Relaxed surfaces of ZrP2 (I4/mcm)

Miller indices refer to the conventional cell with roughly a = 5.6 Å, c = 6.7 Å. A slab's termination, or an adsorbate's site, needn't be the most stable one. Unless it was free, the lattice is the bulk crystal's, which may come from another functional.

A (110) slab (8 P and 4 Zr atoms), relaxed in RPBE:
12
Lattice="5.2084 0 0 -0.8978 5.1304 0 0 0 22.9753" pbc="T T F"
P -0.769 5.022 7.499
P 0.701 3.787 8.527
Zr 1.102 1.225 9.57
Zr 3.294 3.833 9.57
P 3.71 1.259 10.359
P 1.453 3.155 11.468
P -0.196 4.54 11.508
P 3.653 1.307 12.616
Zr 1.053 1.34 13.405
Zr 3.172 3.862 13.405
P 0.556 3.909 14.448
P 2.027 2.673 15.476

A (110) slab with CO added as an adsorbate (1 C, 1 O, 8 P and 4 Zr atoms), relaxed in RPBE with the first 7 atoms held:
14
Lattice="5.2084 0 0 -0.8978 5.1304 0 0 0 22.9753" pbc="T T F"
P -0.769 5.022 6.249
P 0.701 3.787 7.277
Zr 1.102 1.225 8.32
Zr 3.294 3.833 8.32
P 3.71 1.259 9.109
P 1.453 3.155 10.218
P -0.196 4.54 10.258
P 3.645 1.277 11.351
Zr 1.058 1.33 12.132
Zr 3.198 3.875 12.218
P 0.607 3.799 13.157
P 1.942 2.541 14.309
C 3.272 4.886 14.293
O 4.246 0.244 15.337

A (110) slab with CO added as an adsorbate (1 C, 1 O, 8 P and 4 Zr atoms), relaxed in RPBE with the first 7 atoms held:
14
Lattice="5.2084 0 0 -0.8978 5.1304 0 0 0 22.9753" pbc="T T F"
P -0.769 5.022 6.249
P 0.701 3.787 7.277
Zr 1.102 1.225 8.32
Zr 3.294 3.833 8.32
P 3.71 1.259 9.109
P 1.453 3.155 10.218
P -0.196 4.54 10.258
P 3.638 1.32 11.329
Zr 1.036 1.312 12.166
Zr 3.197 3.884 12.166
P 0.669 3.814 13.124
P 2.089 2.621 14.257
C 4.694 0.432 14.388
O 4.623 0.492 15.528
